Relaxed point defects in BiAuS2 (P21/m)

Each is one defect in a periodic cell, named by the atoms that it adds and removes. Nearby atoms may have rearranged, and its site needn't be the most stable one. Unless it was free, the lattice is the bulk crystal's, which may come from another functional.

One S vacancy (Au12Bi12S23, charge +2), loosely relaxed in r2SCAN+rVV10:
47
Lattice="-2.3835 -8.1266 7.2229 -7.6556 8.1266 -0.1133 -5.2721 -8.1266 -7.3362" pbc="T T T"
S -8.326 -3.072 -6.028
S -12.714 -1.026 -5.977
Au -7.859 -7.054 -3.755
Au -12.816 -5.179 -3.811
Au -7.769 -3.117 -3.809
Au -5.27 -9.14 -3.592
Au -5.247 -5.062 -3.594
S -7.954 -11.089 -1.576
S -12.376 -5.125 -1.564
S -7.922 5.043 -1.597
S -12.363 -9.176 -1.523
S -8.031 -7.076 -1.485
S -7.931 -3.05 -1.534
S -4.731 -9.116 -1.368
S -4.727 -5.069 -1.357
S -4.659 -1.006 -1.338
Bi -9.62 -5.067 -0.368
Bi -9.483 -13.115 -0.335
Bi -1.772 -1.096 -0.265
Bi -9.572 -0.968 -0.303
Bi -9.64 2.984 -0.284
Bi -9.722 -9.082 -0.246
Bi -5.846 -11.181 0.044
Bi -13.505 -7.124 -0.04
Bi -5.88 -7.11 0.117
Bi -5.867 -3.04 0.116
Bi -5.858 5.042 0.12
Bi -5.463 1.012 0.322
S -10.646 -2.813 1.131
S -10.732 1.012 1.2
S -7.407 2.93 1.243
S -7.447 -13.227 1.349
S -7.416 -9.225 1.349
S -10.799 -7.015 1.27
S -2.945 -3.225 1.258
S -7.415 -0.899 1.278
S -2.925 1.011 1.323
S -7.489 -5.009 1.351
Au -9 -7.235 2.691
Au -10.123 -2.77 3.369
Au -10.179 0.982 3.413
Au -2.412 -3.203 3.497
Au -7.383 -9.189 3.638
Au -7.514 -5.085 3.635
Au -7.552 -0.95 3.564
S -2.679 -7.138 5.793
S -7.085 -5.111 5.868

One S vacancy (Au12Bi12S23, charge -2), loosely relaxed in r2SCAN+rVV10:
47
Lattice="-2.3835 -8.1266 7.2229 -7.6556 8.1266 -0.1133 -5.2721 -8.1266 -7.3362" pbc="T T T"
S -8.279 -3.023 -6.024
S -12.707 -1.053 -5.981
Au -7.807 -7.171 -3.859
Au -12.834 -5.18 -3.761
Au -7.777 -2.954 -3.796
Au -5.129 -9.132 -3.592
Au -5.087 -5.035 -3.585
S -7.932 -7.092 -1.581
S -7.942 -11.197 -1.539
S -12.387 -9.22 -1.466
S -12.322 -5.158 -1.523
S -7.957 -2.886 -1.525
S -4.628 -1.029 -1.472
S -7.954 4.907 -1.498
S -4.576 -9.106 -1.377
S -4.642 -5.022 -1.347
Bi -6.406 1.037 -1.212
Bi -9.552 -9.107 -0.306
Bi -9.476 2.752 -0.254
Bi -9.539 -13.255 -0.205
Bi -9.597 -5.015 -0.229
Bi -9.373 -0.688 -0.234
Bi -1.962 -1.063 -0.091
Bi -13.41 -7.168 0.012
Bi -5.801 -7.076 0
Bi -5.765 -11.182 0.052
Bi -5.86 -2.908 0.141
Bi -5.895 4.946 0.163
S -7.368 -9.189 1.247
S -10.72 -3.083 1.225
S -10.561 -7.09 1.277
S -7.37 -4.998 1.278
S -3.072 -3.062 1.298
S -3.129 0.972 1.269
S -7.347 2.826 1.306
S -7.367 -13.181 1.361
S -7.275 -0.786 1.357
S -3.115 -7.111 1.45
Au -10.213 -3.197 3.447
Au -7.456 -9.288 3.514
Au -9.502 -7.069 3.452
Au -2.604 -3.03 3.526
Au -10.129 1.035 3.524
Au -7.428 -4.876 3.552
Au -7.568 -1.009 3.614
S -6.975 -4.997 5.793
S -2.62 -7.135 5.903

One S vacancy (Au12Bi12S23, charge -1, atomic moments summing to 0.6 μB), loosely relaxed in r2SCAN+rVV10:
47
Lattice="-2.3835 -8.1266 7.2229 -7.6556 8.1266 -0.1133 -5.2721 -8.1266 -7.3362" pbc="T T T"
S -8.284 -3.02 -6.023
S -12.677 -1.066 -5.983
Au -7.802 -7.15 -3.851
Au -12.824 -5.208 -3.777
Au -7.77 -2.962 -3.797
Au -5.143 -9.154 -3.596
Au -5.12 -5.028 -3.578
S -7.964 -11.193 -1.557
S -7.941 -7.079 -1.57
S -12.376 -9.216 -1.479
S -12.325 -5.163 -1.536
S -7.947 -2.934 -1.523
S -4.595 -1.015 -1.473
S -7.939 4.959 -1.539
S -4.629 -9.121 -1.374
S -4.676 -4.998 -1.339
Bi -6.327 1.026 -1.104
Bi -9.579 -9.091 -0.274
Bi -9.575 -5.064 -0.259
Bi -9.538 -13.269 -0.183
Bi -9.463 -0.826 -0.217
Bi -9.532 2.878 -0.247
Bi -1.892 -1.024 -0.122
Bi -5.82 -11.183 0.032
Bi -13.378 -7.164 0.013
Bi -5.815 -7.072 0.032
Bi -5.861 -2.916 0.137
Bi -5.883 4.956 0.142
S -10.658 -2.965 1.174
S -7.377 -9.189 1.254
S -10.554 -7.071 1.339
S -7.378 -4.984 1.278
S -3.001 -3.146 1.269
S -7.353 -0.818 1.336
S -3.126 0.951 1.277
S -7.386 2.86 1.279
S -7.375 -13.213 1.37
S -3.105 -7.102 1.427
Au -10.143 -3.065 3.406
Au -7.452 -9.25 3.522
Au -7.454 -4.922 3.549
Au -2.533 -3.118 3.506
Au -10.157 1.024 3.514
Au -9.527 -7.08 3.562
Au -7.581 -0.988 3.609
S -6.973 -5.043 5.778
S -2.611 -7.132 5.898

One Bi vacancy (Au12Bi11S24, charge -3), relaxed in r2SCAN+rVV10:
47
Lattice="-2.3835 -8.1266 7.2229 -7.6556 8.1266 -0.1133 -5.2721 -8.1266 -7.3362" pbc="T T T"
S -8.29 -3.044 -6.021
S -12.5 -0.826 -6.036
Au -7.824 -7.094 -3.862
Au -7.828 -2.975 -3.791
Au -7.768 0.989 -3.836
Au -5.128 -9.26 -3.678
Au -5.192 -4.972 -3.683
Au -12.639 -4.893 -3.725
S -7.903 -11.145 -1.558
S -8.03 -7.108 -1.6
S -12.28 -9.128 -1.495
S -12.269 -5.14 -1.492
S -7.976 -3.054 -1.521
S -7.904 1.005 -1.545
S -7.872 5.046 -1.543
S -4.679 -9.214 -1.422
S -4.702 -5.034 -1.438
S -4.622 -0.985 -1.388
Bi -9.315 -13.288 -0.334
Bi -9.686 -5.14 -0.282
Bi -9.536 -1.025 -0.286
Bi -9.688 -9.125 -0.244
Bi -1.62 -0.91 -0.205
Bi -9.547 3.089 -0.224
Bi -5.889 -7.169 0.003
Bi -5.743 1.059 0.04
Bi -5.794 -11.371 0.06
Bi -5.814 -3.045 0.075
Bi -5.734 5.251 0.101
S -10.823 -7.116 1.197
S -10.675 -3.037 1.196
S -2.985 1.01 1.24
S -7.28 -13.405 1.3
S -7.394 -9.166 1.32
S -3.16 -7.099 1.252
S -7.385 -5.077 1.32
S -3.025 -3.037 1.278
S -7.42 -1.015 1.344
S -7.406 3.086 1.335
Au -10.122 -3.051 3.409
Au -2.915 -7.093 3.521
Au -2.508 -3.101 3.504
Au -7.486 -9.08 3.598
Au -7.453 -5.098 3.602
Au -7.396 -1.25 3.615
S -2.565 -7.089 5.759
S -7.004 -5.084 5.844

One Bi vacancy (Au12Bi11S24, charge -2, atomic moments summing to 0.7 μB), relaxed in r2SCAN+rVV10:
47
Lattice="-2.3835 -8.1266 7.2229 -7.6556 8.1266 -0.1133 -5.2721 -8.1266 -7.3362" pbc="T T T"
S -8.296 -3.065 -6.039
S -12.504 -0.795 -6.013
Au -7.81 -7.087 -3.843
Au -7.815 -2.994 -3.812
Au -7.712 0.974 -3.838
Au -5.14 -9.249 -3.665
Au -5.192 -5.005 -3.688
Au -12.658 -4.898 -3.719
S -7.922 -11.172 -1.578
S -8.012 -7.106 -1.576
S -7.874 5.073 -1.557
S -12.271 -9.097 -1.508
S -12.295 -5.184 -1.493
S -7.983 -3.072 -1.539
S -7.897 1 -1.545
S -4.709 -9.232 -1.411
S -4.704 -5.059 -1.444
S -4.609 -0.978 -1.382
Bi -9.332 -13.302 -0.325
Bi -9.683 -5.151 -0.267
Bi -9.535 -1.025 -0.286
Bi -9.67 -9.128 -0.246
Bi -1.623 -0.896 -0.192
Bi -9.538 3.094 -0.235
Bi -5.813 -11.386 0.035
Bi -5.887 -7.171 0.035
Bi -5.822 -3.047 0.044
Bi -5.76 1.064 0.057
Bi -5.732 5.283 0.07
S -10.807 -7.131 1.207
S -10.698 -3.042 1.188
S -7.278 -13.431 1.299
S -7.395 -9.181 1.333
S -3.131 -7.088 1.261
S -7.406 -5.075 1.329
S -3.02 -3.007 1.259
S -7.416 -1.023 1.336
S -2.996 1.009 1.26
S -7.398 3.111 1.337
Au -10.1 -3.045 3.392
Au -2.859 -7.084 3.529
Au -2.505 -3.101 3.483
Au -7.524 -9.08 3.614
Au -7.491 -5.058 3.614
Au -7.407 -1.248 3.609
S -2.533 -7.077 5.767
S -7.014 -5.046 5.85

One Au vacancy (Au11Bi12S24, charge -1), relaxed in r2SCAN+rVV10:
47
Lattice="-2.3835 -8.1266 7.2229 -7.6556 8.1266 -0.1133 -5.2721 -8.1266 -7.3362" pbc="T T T"
S -8.264 -3.036 -6.055
S -12.662 -0.986 -6.004
Au -7.757 -7.114 -3.828
Au -7.736 -3.046 -3.83
Au -12.88 -5.076 -3.738
Au -5.169 -9.136 -3.618
Au -5.179 -5.068 -3.625
S -7.956 1.003 -1.742
S -7.92 -11.152 -1.559
S -7.887 -3.069 -1.556
S -12.335 -9.161 -1.523
S -7.9 -7.101 -1.546
S -12.328 -5.052 -1.52
S -7.892 5.072 -1.549
S -4.651 -9.133 -1.393
S -4.649 -5.109 -1.401
S -4.635 -1.048 -1.391
Bi -9.446 -0.977 -0.38
Bi -9.466 2.972 -0.363
Bi -9.499 -13.215 -0.323
Bi -9.598 -9.049 -0.255
Bi -9.609 -5.131 -0.226
Bi -1.872 -1.004 -0.165
Bi -5.966 1.002 -0.051
Bi -13.333 -7.099 -0.014
Bi -5.833 -11.144 0.086
Bi -5.8 -7.117 0.091
Bi -5.777 -3.086 0.072
Bi -5.794 5.082 0.1
S -10.668 -3.035 1.172
S -10.643 1.004 1.158
S -7.392 -13.21 1.325
S -7.422 -9.138 1.33
S -10.665 -7.104 1.272
S -7.409 -5.077 1.331
S -2.974 -3.063 1.272
S -7.403 -1.049 1.323
S -3.028 1.025 1.283
S -7.414 3.053 1.327
Au -10.143 -3.031 3.397
Au -10.174 1.027 3.396
Au -2.475 -3.066 3.504
Au -7.446 -9.252 3.599
Au -7.441 -4.965 3.601
Au -7.613 -1.049 3.594
S -2.613 -7.109 5.786
S -7.029 -5.053 5.837

One interstitial S atom (Au12Bi12S25, charge -2), relaxed in r2SCAN+rVV10:
49
Lattice="-2.3835 -8.1266 7.2229 -7.6556 8.1266 -0.1133 -5.2721 -8.1266 -7.3362" pbc="T T T"
S -8.277 -3.069 -6.055
S -12.679 -0.957 -6.069
Au -7.804 -7.283 -3.882
Au -7.819 1.03 -3.874
Au -12.738 -5.025 -3.816
Au -7.815 -3.066 -3.806
Au -5.152 -9.225 -3.671
Au -5.125 -5.018 -3.611
S -7.809 -11.262 -1.573
S -7.7 -7.386 -1.611
S -12.202 -5.035 -1.587
S -12.253 -1.112 -1.551
S -8.129 0.966 -1.602
S -12.253 -9.036 -1.511
S -8.038 -2.989 -1.531
S -4.655 -5.082 -1.384
S -4.734 -1.026 -1.44
Bi -9.36 -5.334 -0.57
Bi -9.488 3.286 -0.556
Bi -9.472 -9.247 -0.489
Bi -9.454 -13.175 -0.318
Bi -1.913 -0.9 -0.209
Bi -13.33 -6.982 -0.102
Bi -5.882 -3.095 0.008
Bi -5.998 1.016 -0.047
Bi -5.771 5.126 0.027
Bi -5.624 -11.042 0.341
Bi -5.601 -7.312 0.335
Bi -9.973 -1.067 0.286
S -10.582 -7.217 1.079
S -10.538 -3.665 1.104
S -2.91 -6.532 1.239
S -3 -2.92 1.222
S -3.09 1.036 1.246
S -7.399 3.172 1.225
S -7.387 -13.163 1.341
S -7.538 -9.181 1.275
S -7.326 -5.24 1.262
S -7.468 -1.013 1.349
S -4.42 -9.175 2.066
Au -10.08 -3.371 3.331
Au -2.493 -6.644 3.492
Au -7.535 -5.147 3.538
Au -2.527 -3.032 3.474
Au -7.657 -9.189 3.559
Au -7.349 -0.929 3.595
S -10.16 -2.796 5.538
S -2.571 -7.027 5.742
S -7.065 -5.091 5.781

One interstitial S atom (Au12Bi12S25, charge -1, atomic moments summing to 0.7 μB), relaxed in r2SCAN+rVV10:
49
Lattice="-2.3835 -8.1266 7.2229 -7.6556 8.1266 -0.1133 -5.2721 -8.1266 -7.3362" pbc="T T T"
S -12.691 -0.966 -6.1
S -8.275 -3.057 -6.039
Au -7.775 -7.281 -3.875
Au -7.779 1.035 -3.859
Au -12.752 -4.996 -3.811
Au -7.782 -3.063 -3.798
Au -5.187 -9.16 -3.7
Au -5.118 -5.026 -3.611
S -7.843 -11.225 -1.582
S -7.724 -7.348 -1.606
S -12.207 -5.04 -1.587
S -8.108 0.976 -1.589
S -4.632 -9.184 -1.474
S -12.238 -9.049 -1.511
S -8.034 -3.025 -1.527
S -4.661 -5.089 -1.381
S -4.762 -1.045 -1.428
Bi -9.48 3.295 -0.551
Bi -9.375 -5.334 -0.512
Bi -9.503 -9.23 -0.428
Bi -9.464 -13.176 -0.306
Bi -1.936 -0.901 -0.22
Bi -13.376 -6.996 -0.102
Bi -5.885 -3.109 0.027
Bi -5.994 1.003 -0.019
Bi -5.774 5.101 0.023
Bi -5.67 -11.049 0.247
Bi -9.919 -1.043 0.203
Bi -5.59 -7.292 0.322
S -10.61 -7.211 1.107
S -10.558 -3.631 1.116
S -2.888 -6.555 1.234
S -2.994 -2.923 1.218
S -7.402 3.176 1.23
S -7.374 -13.157 1.339
S -7.513 -9.171 1.285
S -7.332 -5.254 1.283
S -3.071 1.032 1.253
S -7.486 -1.027 1.357
S -4.339 -9.217 2.011
Au -10.07 -3.443 3.34
Au -2.484 -6.612 3.487
Au -2.493 -3.043 3.464
Au -7.659 -9.189 3.565
Au -7.531 -5.184 3.558
Au -7.354 -0.941 3.602
S -10.152 -2.796 5.526
S -2.588 -7.015 5.731
S -7.057 -5.118 5.799

One interstitial Bi atom (Au12Bi13S24, charge +3), loosely relaxed in r2SCAN+rVV10:
49
Lattice="-2.3835 -8.1266 7.2229 -7.6556 8.1266 -0.1133 -5.2721 -8.1266 -7.3362" pbc="T T T"
S -8.229 -3.074 -6.05
S -12.695 -0.968 -6.095
Au -7.718 -7.034 -3.826
Au -7.701 -3.164 -3.828
Au -7.807 0.891 -3.754
Au -5.208 -9.005 -3.709
Au -12.727 -4.988 -3.743
Au -5.086 -5.056 -3.543
S -8.08 -11.098 -1.602
S -12.271 -9.269 -1.57
S -7.9 -7.109 -1.553
S -7.877 -3.054 -1.557
S -4.658 -8.945 -1.494
S -12.298 -4.957 -1.516
S -7.907 1.016 -1.476
S -7.853 5.062 -1.525
S -4.742 -1.007 -1.37
S -4.686 -5.043 -1.294
Bi -9.736 -13.232 -0.376
Bi -9.392 -5.056 -0.443
Bi -9.513 -0.921 -0.437
Bi -9.496 -9.182 -0.335
Bi -13.511 -7.188 -0.319
Bi -1.86 -1.01 -0.305
Bi -5.847 -10.98 -0.153
Bi -9.558 3.109 -0.215
Bi -5.808 -7.057 0.178
Bi -5.788 -3.012 0.176
Bi -5.779 0.943 0.249
Bi -5.796 5.101 0.19
S -10.657 0.991 1.102
S -10.839 -3.096 1.215
S -10.855 -6.974 1.265
S -3.001 -2.941 1.259
S -7.53 -1.056 1.314
S -2.947 1.007 1.281
S -7.398 3.059 1.33
S -7.009 -13.17 1.424
S -7.483 -9.068 1.364
S -7.444 -5.045 1.378
Bi -12.144 -5.039 2.651
Au -10.159 0.947 3.317
Au -10.161 -2.898 3.423
Au -2.576 -2.806 3.485
Au -7.697 -9.095 3.634
Au -7.664 -1.103 3.581
Au -7.429 -5.139 3.652
S -2.737 -7.043 5.678
S -7.038 -5.162 5.901

One interstitial Bi atom (Au12Bi13S24, charge +2, atomic moments summing to 0.7 μB), relaxed in r2SCAN+rVV10:
49
Lattice="-2.3835 -8.1266 7.2229 -7.6556 8.1266 -0.1133 -5.2721 -8.1266 -7.3362" pbc="T T T"
S -8.251 -3.044 -6.09
S -12.714 -0.987 -6.037
Au -7.763 -3.063 -3.861
Au -7.743 -7.072 -3.848
Au -5.071 -5.113 -3.684
Au -12.847 -4.981 -3.716
Au -7.741 0.954 -3.748
Au -5.22 -9.079 -3.647
S -8.003 -11.073 -1.56
S -7.883 -7.112 -1.576
S -7.886 -3.022 -1.591
S -12.297 -9.198 -1.53
S -12.342 -4.989 -1.494
S -7.882 1.001 -1.459
S -7.867 5.129 -1.532
S -4.681 -9.1 -1.421
S -4.627 -5.072 -1.435
S -4.727 -0.978 -1.376
Bi -9.642 -13.209 -0.391
Bi -9.394 -5.041 -0.437
Bi -9.507 -0.944 -0.373
Bi -9.479 -9.157 -0.321
Bi -9.514 3.098 -0.279
Bi -13.537 -7.124 -0.173
Bi -1.881 -0.995 -0.228
Bi -5.844 -11.135 0.047
Bi -5.766 -7.091 0.084
Bi -5.774 -3.031 0.089
Bi -5.779 5.089 0.145
Bi -5.781 0.995 0.228
S -10.64 1.02 1.114
S -7.477 -13.214 1.241
S -10.673 -3.03 1.16
S -10.771 -6.946 1.264
S -7.43 -5.061 1.334
S -3.018 -2.985 1.277
S -7.458 -1.096 1.329
S -2.989 1.045 1.264
S -7.444 -9.041 1.357
S -7.419 3.073 1.355
Bi -12.046 -5.025 2.832
Au -10.12 0.988 3.332
Au -10.095 -2.943 3.399
Au -2.539 -2.867 3.507
Au -7.688 -9.046 3.628
Au -7.576 -5.112 3.613
Au -7.636 -1.123 3.601
S -2.693 -7.081 5.703
S -7.143 -5.131 5.862

One interstitial Au atom (Au13Bi12S24, charge +1), relaxed in r2SCAN+rVV10:
49
Lattice="-2.3835 -8.1266 7.2229 -7.6556 8.1266 -0.1133 -5.2721 -8.1266 -7.3362" pbc="T T T"
S -12.678 -1.009 -6.06
S -8.349 -3.051 -6.032
S -5.184 -5.375 -5.7
Au -7.784 -7.185 -3.789
Au -12.859 -5.107 -3.788
Au -7.754 -3.047 -3.813
Au -7.779 1.043 -3.843
Au -5.126 -9.037 -3.683
Au -5.334 -5.361 -3.414
Au -5.36 -0.799 -3.394
S -7.912 -11.194 -1.556
S -12.212 -5.197 -1.612
S -7.864 1.04 -1.56
S -7.906 5.092 -1.614
S -12.318 -9.148 -1.507
S -4.553 -9.003 -1.485
S -7.846 -7.194 -1.502
S -7.83 -3.052 -1.526
S -4.701 -5.085 -1.248
S -4.681 -1.01 -1.236
Bi -9.427 -5.107 -0.352
Bi -9.44 -1.005 -0.358
Bi -9.518 3.054 -0.379
Bi -9.589 -13.238 -0.301
Bi -5.536 -11.176 -0.283
Bi -9.567 -9.125 -0.307
Bi -1.869 -1.007 -0.24
Bi -13.409 -7.175 -0.058
Bi -5.831 5.06 0.08
Bi -5.698 -7.084 0.176
Bi -5.788 1.047 0.174
Bi -5.792 -3.02 0.251
S -10.696 -7.078 1.145
S -10.609 -3.06 1.089
S -10.599 1.031 1.152
S -2.968 -3.039 1.256
S -3.029 0.97 1.31
S -7.463 3.096 1.287
S -7.4 -5.126 1.361
S -7.425 -0.979 1.357
S -7.597 -8.891 1.541
Au -7.448 -11.197 1.836
Au -10.155 -3.045 3.335
Au -10.149 1.063 3.394
Au -2.56 -3.063 3.505
Au -7.569 -5.144 3.631
Au -7.63 -0.979 3.622
S -2.641 -7.068 5.782
S -7.032 -5.104 5.851

S in place of one Bi atom (Au12Bi11S25, charge +1), loosely relaxed in r2SCAN+rVV10:
48
Lattice="-2.3835 -8.1266 7.2229 -7.6556 8.1266 -0.1133 -5.2721 -8.1266 -7.3362" pbc="T T T"
S -8.284 -3.046 -6.032
S -12.643 -0.872 -5.978
Au -7.798 -7.121 -3.767
Au -12.829 -5.209 -3.781
Au -7.714 -3.08 -3.811
Au -7.725 1.003 -3.844
Au -5.16 -9.172 -3.596
Au -5.162 -5.062 -3.624
S -12.469 -8.779 -1.554
S -7.914 1.015 -1.572
S -7.896 -11.201 -1.537
S -7.869 -7.13 -1.497
S -12.459 -5.426 -1.541
S -7.885 -3.093 -1.534
S -7.907 5.145 -1.544
S -4.663 -9.244 -1.361
S -4.643 -5.094 -1.394
S -4.651 -1.049 -1.388
S -13.479 -7.095 -0.79
Bi -9.503 3.063 -0.404
Bi -9.499 -9.086 -0.286
Bi -9.524 -1.075 -0.341
Bi -9.561 -13.148 -0.181
Bi -9.487 -5.146 -0.187
Bi -5.696 -7.16 0.041
Bi -1.846 -1.01 -0.034
Bi -5.754 1.045 0
Bi -5.797 -3.046 0.099
Bi -5.969 -11.266 0.244
Bi -5.941 5.178 0.22
S -10.588 1.049 1.14
S -10.69 -7.163 1.169
S -10.657 -3.059 1.19
S -7.408 -13.322 1.33
S -7.42 -9.206 1.342
S -2.952 -3.015 1.3
S -7.377 -0.993 1.287
S -3.041 1.04 1.35
S -7.368 3.121 1.295
S -7.399 -5.127 1.363
Au -10.008 1.045 3.343
Au -10.105 -3.035 3.406
Au -2.39 -3.01 3.526
Au -7.546 -0.817 3.542
Au -7.607 -9.23 3.62
Au -7.592 -5.051 3.638
S -2.416 -7.085 5.734
S -7.075 -4.962 5.864

S in place of one Au atom (Au11Bi12S25, charge +1), loosely relaxed in r2SCAN+rVV10:
48
Lattice="-2.3835 -8.1266 7.2229 -7.6556 8.1266 -0.1133 -5.2721 -8.1266 -7.3362" pbc="T T T"
S -8.256 -3.077 -6.028
S -12.758 -0.939 -6.008
Au -7.882 -7.077 -3.826
Au -12.815 -5.14 -3.78
Au -7.762 -3.189 -3.796
S -7.174 0.455 -3.806
Au -5.238 -9.095 -3.623
Au -5.186 -5.086 -3.634
S -8.024 1.075 -1.954
S -7.996 -11.099 -1.546
S -12.285 -9.136 -1.535
S -7.928 -7.099 -1.532
S -12.307 -5.117 -1.548
S -7.973 -3.162 -1.523
S -7.904 5.152 -1.547
S -4.678 -9.164 -1.411
S -4.682 -5.076 -1.401
S -4.652 -1.092 -1.401
Bi -9.532 -1.012 -0.374
Bi -9.594 -13.209 -0.285
Bi -9.579 3.152 -0.293
Bi -9.475 -9.148 -0.226
Bi -1.881 -0.965 -0.236
Bi -13.498 -7.115 -0.057
Bi -9.518 -5.103 -0.13
Bi -5.856 1.059 -0.102
Bi -5.798 -11.228 0.045
Bi -5.755 -7.131 0.046
Bi -5.848 -3.058 0.103
Bi -5.809 5.159 0.115
S -10.613 1.038 1.134
S -10.658 -2.95 1.171
S -7.446 -13.233 1.309
S -7.313 -9.223 1.309
S -2.997 -3.023 1.274
S -7.408 -0.944 1.272
S -3.162 1.035 1.276
S -7.409 3.039 1.274
S -7.374 -5.085 1.364
S -10.632 -7.08 1.721
Au -10.125 -2.906 3.399
Au -10.054 0.998 3.358
Au -2.528 -2.985 3.516
Au -7.4 -9.368 3.584
Au -7.457 -4.878 3.617
Au -7.557 -0.988 3.564
S -2.596 -7.091 5.749
S -7.052 -4.94 5.846

S in place of one Au atom (Au11Bi12S25, charge +3), loosely relaxed in r2SCAN+rVV10:
48
Lattice="-2.3835 -8.1266 7.2229 -7.6556 8.1266 -0.1133 -5.2721 -8.1266 -7.3362" pbc="T T T"
S -8.251 -3.124 -6.047
S -12.764 -0.968 -6.012
Au -7.846 -7.067 -3.806
Au -12.809 -5.137 -3.751
Au -7.836 -3.339 -3.81
Au -5.239 -9.112 -3.623
Au -5.205 -5.14 -3.644
S -8.072 1.059 -2.053
S -7.89 5.096 -1.579
S -7.992 -11.079 -1.55
S -12.242 -9.153 -1.516
S -7.905 -7.125 -1.521
S -12.274 -5.12 -1.526
S -8.015 -3.203 -1.541
S -4.668 -9.183 -1.408
S -4.656 -5.08 -1.421
S -4.709 -0.994 -1.369
Bi -9.56 -13.212 -0.323
Bi -9.578 -1.038 -0.299
Bi -1.821 -1.016 -0.283
Bi -9.562 3.14 -0.272
Bi -9.413 -9.194 -0.201
Bi -9.395 -5.105 -0.245
Bi -5.765 -11.255 0.042
Bi -13.486 -7.129 -0.046
Bi -5.702 -7.126 0.061
Bi -5.8 -3.03 0.064
Bi -5.783 5.142 0.102
Bi -5.686 1.049 0.216
S -10.658 -2.938 1.136
S -10.591 1.021 1.152
S -7.453 -13.257 1.298
S -3.039 -3.041 1.255
S -7.397 -0.989 1.293
S -3.072 1.01 1.289
S -7.414 3.056 1.305
S -7.284 -9.216 1.352
S -7.333 -5.039 1.375
S -10.554 -7.109 1.893
Au -10.142 -2.877 3.368
Au -9.995 0.965 3.366
S -9.354 -7.098 3.511
Au -2.582 -2.939 3.501
Au -7.507 -9.165 3.613
Au -7.606 -5.016 3.64
Au -7.509 -0.998 3.585
S -2.557 -7.114 5.749
S -7.1 -5.03 5.869

S in place of one Au atom (Au11Bi12S25, charge -1), loosely relaxed in r2SCAN+rVV10:
48
Lattice="-2.3835 -8.1266 7.2229 -7.6556 8.1266 -0.1133 -5.2721 -8.1266 -7.3362" pbc="T T T"
S -8.237 -3.032 -6.106
S -12.609 -1.054 -6.047
Au -7.748 -2.975 -3.876
Au -7.601 -7.12 -3.849
Au -5.156 -9.175 -3.655
Au -5.155 -5.077 -3.652
Au -12.843 -4.97 -3.73
S -7.654 1.023 -3.325
S -7.84 -11.2 -1.587
S -7.86 -7.11 -1.589
S -7.891 -2.976 -1.604
S -7.877 5.016 -1.56
S -12.322 -9.245 -1.531
S -12.3 -5.032 -1.516
S -4.694 -0.9 -1.458
S -4.681 -9.118 -1.414
S -4.689 -5.047 -1.412
S -7.869 1.012 -1.294
Bi -9.447 -13.192 -0.357
Bi -9.484 -9.1 -0.356
Bi -9.47 -5.134 -0.34
Bi -9.568 -1.076 -0.295
Bi -1.759 -1 -0.254
Bi -9.575 3.088 -0.28
Bi -13.27 -7.142 -0.079
Bi -5.806 -2.948 0.022
Bi -5.787 -11.14 0.091
Bi -5.852 -7.066 0.131
Bi -5.763 4.952 0.07
Bi -5.607 1.008 0.199
S -10.587 -7.112 1.03
S -10.663 -3.113 1.17
S -10.697 1.012 1.163
S -7.359 -13.234 1.295
S -3.004 -2.97 1.265
S -7.451 -1.021 1.328
S -2.827 1.005 1.262
S -7.455 3.049 1.342
S -7.431 -9.128 1.368
S -7.403 -5.025 1.368
Au -10.136 -3.097 3.391
Au -10.202 1.013 3.385
Au -2.428 -3.036 3.476
Au -8.061 -8.702 3.58
Au -8.072 -5.525 3.558
Au -7.585 -1.122 3.591
S -2.565 -7.099 5.768
S -7.082 -5.214 5.755

S in place of one Au atom (Au11Bi12S25, charge +2, atomic moments summing to 0.7 μB), loosely relaxed in r2SCAN+rVV10:
48
Lattice="-2.3835 -8.1266 7.2229 -7.6556 8.1266 -0.1133 -5.2721 -8.1266 -7.3362" pbc="T T T"
S -8.256 -3.114 -6.031
S -12.757 -0.949 -6.007
Au -7.88 -7.072 -3.819
Au -12.806 -5.138 -3.763
Au -7.828 -3.294 -3.794
Au -5.236 -9.114 -3.62
Au -5.201 -5.129 -3.641
S -8.001 1.035 -1.987
S -7.897 5.118 -1.558
S -8.002 -11.081 -1.536
S -12.263 -9.146 -1.518
S -7.915 -7.122 -1.529
S -12.289 -5.11 -1.534
S -7.99 -3.203 -1.522
S -4.678 -9.184 -1.405
S -4.659 -5.087 -1.416
S -4.673 -1.055 -1.384
Bi -9.573 -13.213 -0.313
Bi -9.571 -1.056 -0.297
Bi -9.551 3.127 -0.287
Bi -9.452 -9.171 -0.183
Bi -9.429 -5.102 -0.222
Bi -1.854 -1.004 -0.247
Bi -13.495 -7.116 -0.053
Bi -5.793 -11.236 0.054
Bi -5.72 -7.128 0.052
Bi -5.79 -3.058 0.094
Bi -5.754 1.041 0.056
Bi -5.796 5.149 0.114
S -10.65 -2.961 1.163
S -10.602 1.017 1.152
S -7.457 -13.254 1.303
S -7.304 -9.2 1.334
S -3 -3.048 1.274
S -7.393 -0.983 1.287
S -3.13 1.021 1.278
S -7.403 3.036 1.293
S -7.337 -5.063 1.359
S -10.587 -7.115 1.866
Au -10.118 -2.884 3.391
Au -10.014 0.973 3.369
S -9.345 -7.103 3.478
Au -2.551 -2.963 3.521
Au -7.421 -9.266 3.599
Au -7.494 -4.915 3.626
Au -7.522 -1.006 3.58
S -2.57 -7.112 5.756
S -7.062 -4.978 5.861
